Relaxed surfaces of Te3Zr3As (P3m1)

Miller indices refer to the conventional cell with roughly a = 3.9 Å, c = 13.6 Å. A slab's termination, or an adsorbate's site, needn't be the most stable one. Unless it was free, the lattice is the bulk crystal's, which may come from another functional.

A (0001) slab (1 As, 3 Te and 3 Zr atoms), relaxed in r2SCAN+rVV10 with the first 3 atoms held:
7
Lattice="3.8952 0 0 -1.9476 3.3733 0 0 0 25.4705" pbc="T T F"
As 1.948 1.124 10.836
Zr 0 0 12.282
Te 0 2.249 14.256
Te 0 0 7.499
Zr 0 2.249 9.342
Zr 0 0 16.181
Te 1.948 1.124 17.969
